Relaxed surfaces of MnTe (P63/mmc)

Miller indices refer to the conventional cell with roughly a = 4.2 Å, c = 6.7 Å. A slab's termination, or an adsorbate's site, needn't be the most stable one. Unless it was free, the lattice is the bulk crystal's, which may come from another functional.

A (10-11) slab (20 Mn and 20 Te atoms), relaxed in r2SCAN:
40
Lattice="4.1343 0 0 0 15.0411 0 0 0 30.0231" pbc="T T F"
Te 2.067 5.046 8.26
Te 0 12.24 8.367
Te 2.067 1.213 8.577
Mn 0 3.292 8.867
Te 0 8.479 8.923
Mn 2.067 10.279 9.058
Mn 0 14.755 9.28
Mn 0 5.947 10.043
Mn 2.067 12.908 10.316
Mn 2.067 1.26 11.556
Te 0 3.254 11.626
Mn 0 8.608 11.758
Te 2.067 10.679 11.844
Te 0 14.247 12.004
Te 2.067 6.675 12.091
Mn 2.067 4.168 13.401
Mn 0 11.57 13.613
Te 2.067 1.462 14.662
Te 0 9.01 14.771
Mn 2.067 7.019 15.012
Mn 0 14.54 15.012
Te 0 5.028 15.252
Te 2.067 12.576 15.361
Mn 0 2.468 16.41
Mn 2.067 9.871 16.622
Te 2.067 7.364 17.932
Te 0 14.833 18.019
Te 2.067 3.36 18.179
Mn 0 5.431 18.265
Te 0 10.785 18.397
Mn 2.067 12.778 18.467
Mn 2.067 1.13 19.707
Mn 0 8.091 19.981
Mn 0 14.325 20.743
Mn 2.067 3.76 20.965
Te 0 5.56 21.1
Mn 0 10.746 21.156
Te 2.067 12.825 21.446
Te 0 1.799 21.656
Te 2.067 8.993 21.763

A (10-11) slab (10 Mn and 10 Te atoms), relaxed in r2SCAN with the first 8 atoms held:
20
Lattice="4.1343 0 0 2.0671 7.5205 0 0 0 28.7111" pbc="T T F"
Te 4.134 3.226 11.601
Mn 2.067 1.203 11.863
Te 2.067 6.702 12.125
Mn 2.067 4.111 13.437
Te 2.067 1.521 14.749
Mn 2.067 7.019 15.012
Te 4.134 4.997 15.274
Mn 4.134 2.407 16.586
Te 2.067 1.389 8.2
Te 2.067 5.218 8.382
Mn 4.134 3.267 8.814
Mn 4.134 0.228 9.455
Mn 4.134 5.736 10.353
Te 2.068 7.379 17.891
Te 2.067 3.326 18.276
Mn 4.135 5.405 18.35
Mn 2.065 0.791 19.902
Mn 2.066 3.719 21.043
Te 4.136 5.637 21.129
Te 4.13 1.868 21.634

A (11-22) slab (14 Mn and 14 Te atoms, net moment 1.4 μB), relaxed in r2SCAN with the first 12 atoms held:
28
Lattice="7.1608 0 0 0 7.7995 0 0 0 25.6735" pbc="T T F"
Mn 3.58 1.708 10.646
Mn 0 5.608 10.646
Te 1.193 3.11 11.522
Te 2.387 7.01 11.522
Mn 0 0.613 12.399
Mn 3.58 4.512 12.399
Te 4.774 2.014 13.275
Te 5.967 5.914 13.275
Mn 0 3.416 14.151
Mn 3.58 7.316 14.151
Te 1.193 0.919 15.028
Te 2.387 4.818 15.028
Te 0.979 4.596 7.239
Te 2.945 1.039 7.731
Mn 1.08 7.024 8.198
Mn 0.906 2.443 8.87
Mn 3.992 6.785 9.194
Mn 2.29 4.785 9.531
Te 4.858 4.213 9.624
Te 6.263 0.397 9.66
Mn 6.923 6.4 16.185
Mn 3.685 2.549 16.36
Te 6.142 3.729 16.744
Te 4.506 7.624 16.802
Mn 2.767 5.646 17.648
Mn 0.718 1.786 17.665
Te 0.687 7.052 18.66
Te 2.699 3.219 18.808

A (11-22) slab (14 Mn and 14 Te atoms, net moment 0.9 μB), relaxed in r2SCAN with the first 12 atoms held:
28
Lattice="7.1608 0 0 0 7.7995 0 0 0 25.6735" pbc="T T F"
Mn 3.58 1.708 10.646
Mn 0 5.608 10.646
Te 1.193 3.11 11.522
Te 2.387 7.01 11.522
Mn 0 0.613 12.399
Mn 3.58 4.512 12.399
Te 4.774 2.014 13.275
Te 5.967 5.914 13.275
Mn 0 3.416 14.151
Mn 3.58 7.316 14.151
Te 1.193 0.919 15.028
Te 2.387 4.818 15.028
Te 0.934 4.571 7.223
Te 2.93 1.024 7.734
Mn 1.072 6.994 8.191
Mn 0.88 2.419 8.864
Mn 3.975 6.779 9.207
Mn 2.28 4.761 9.498
Te 4.85 4.205 9.633
Te 6.254 0.383 9.66
Mn 6.968 6.421 16.239
Mn 3.735 2.536 16.296
Te 6.177 3.727 16.77
Te 4.537 7.63 16.776
Mn 2.802 5.659 17.648
Mn 0.756 1.767 17.656
Te 0.762 7.074 18.71
Te 2.772 3.191 18.754

A (10-10) slab (8 Mn and 8 Te atoms), relaxed in r2SCAN:
16
Lattice="4.1343 0 0 0 6.6136 0 0 0 27.4082" pbc="T T F"
Te 0 4.959 7.11
Mn 2.067 3.516 8.445
Mn 2.067 6.403 8.444
Te 0 1.652 9.398
Te 2.067 4.96 10.844
Mn 0 0.059 11.889
Mn 0 3.247 11.887
Te 2.067 1.654 13.104
Te 0 4.96 14.305
Mn 2.067 3.367 15.521
Mn 2.067 6.554 15.52
Te 0 1.653 16.564
Te 2.067 4.961 18.01
Mn 0 0.211 18.964
Mn 0 3.098 18.963
Te 2.067 1.655 20.298

A (20-23) slab (32 Mn and 32 Te atoms), relaxed in r2SCAN with the first 22 atoms held:
64
Lattice="8.2686 0 0 2.0671 17.0391 0 0 0 25.3976" pbc="T T F"
Te 4.134 11.994 10.73
Te 8.269 11.994 10.73
Mn 4.134 5.134 11.309
Mn 8.269 5.134 11.309
Te 2.067 15.313 11.888
Te 6.201 15.313 11.888
Mn 2.067 0.31 12.004
Mn 6.201 0.31 12.004
Te 4.134 2.346 12.12
Te 8.269 2.346 12.12
Mn 2.067 12.525 12.699
Mn 6.201 12.525 12.699
Te 2.067 5.665 13.278
Te 6.201 5.665 13.278
Mn 4.134 7.701 13.394
Mn 8.269 7.701 13.394
Te 2.067 9.737 13.509
Te 6.201 9.737 13.509
Mn 2.067 2.877 14.089
Mn 6.201 2.877 14.089
Te 4.134 13.056 14.668
Te 8.269 13.056 14.668
Te 6.202 13.83 7.542
Te 6.202 9.83 7.609
Te 2.068 9.971 7.612
Te 2.068 13.998 7.813
Mn 4.178 11.856 7.956
Mn 8.225 11.856 7.956
Mn 6.203 7.419 8.842
Mn 2.067 7.476 8.805
Te 6.09 0.647 9.023
Te 2.176 0.654 9.015
Te 2.046 4.68 9.157
Te 6.222 4.651 9.163
Mn 2.068 16.243 9.27
Mn 8.27 2.498 9.356
Mn 4.124 2.735 9.4
Mn 4.478 14.59 9.59
Mn 7.925 14.594 9.59
Mn 2.067 10.045 10.443
Mn 6.202 10.025 10.42
Te 4.124 7.937 10.569
Te 8.28 7.941 10.571
Te 2.078 0.074 14.829
Te 6.19 0.069 14.826
Mn 2.067 15.025 14.978
Mn 6.201 15.005 14.955
Mn 3.791 10.46 15.807
Mn 8.612 10.456 15.808
Mn 2.078 5.276 15.997
Mn 6.2 5.513 16.042
Mn 6.201 8.807 16.127
Te 4.155 3.331 16.24
Te 8.248 3.36 16.234
Te 4.026 7.357 16.382
Te 8.38 7.364 16.374
Mn 4.134 0.535 16.592
Mn 8.268 0.592 16.556
Mn 4.09 13.194 17.442
Mn 8.312 13.194 17.441
Te 6.2 11.052 17.585
Te 6.201 15.079 17.785
Te 2.067 15.22 17.789
Te 2.067 11.22 17.855
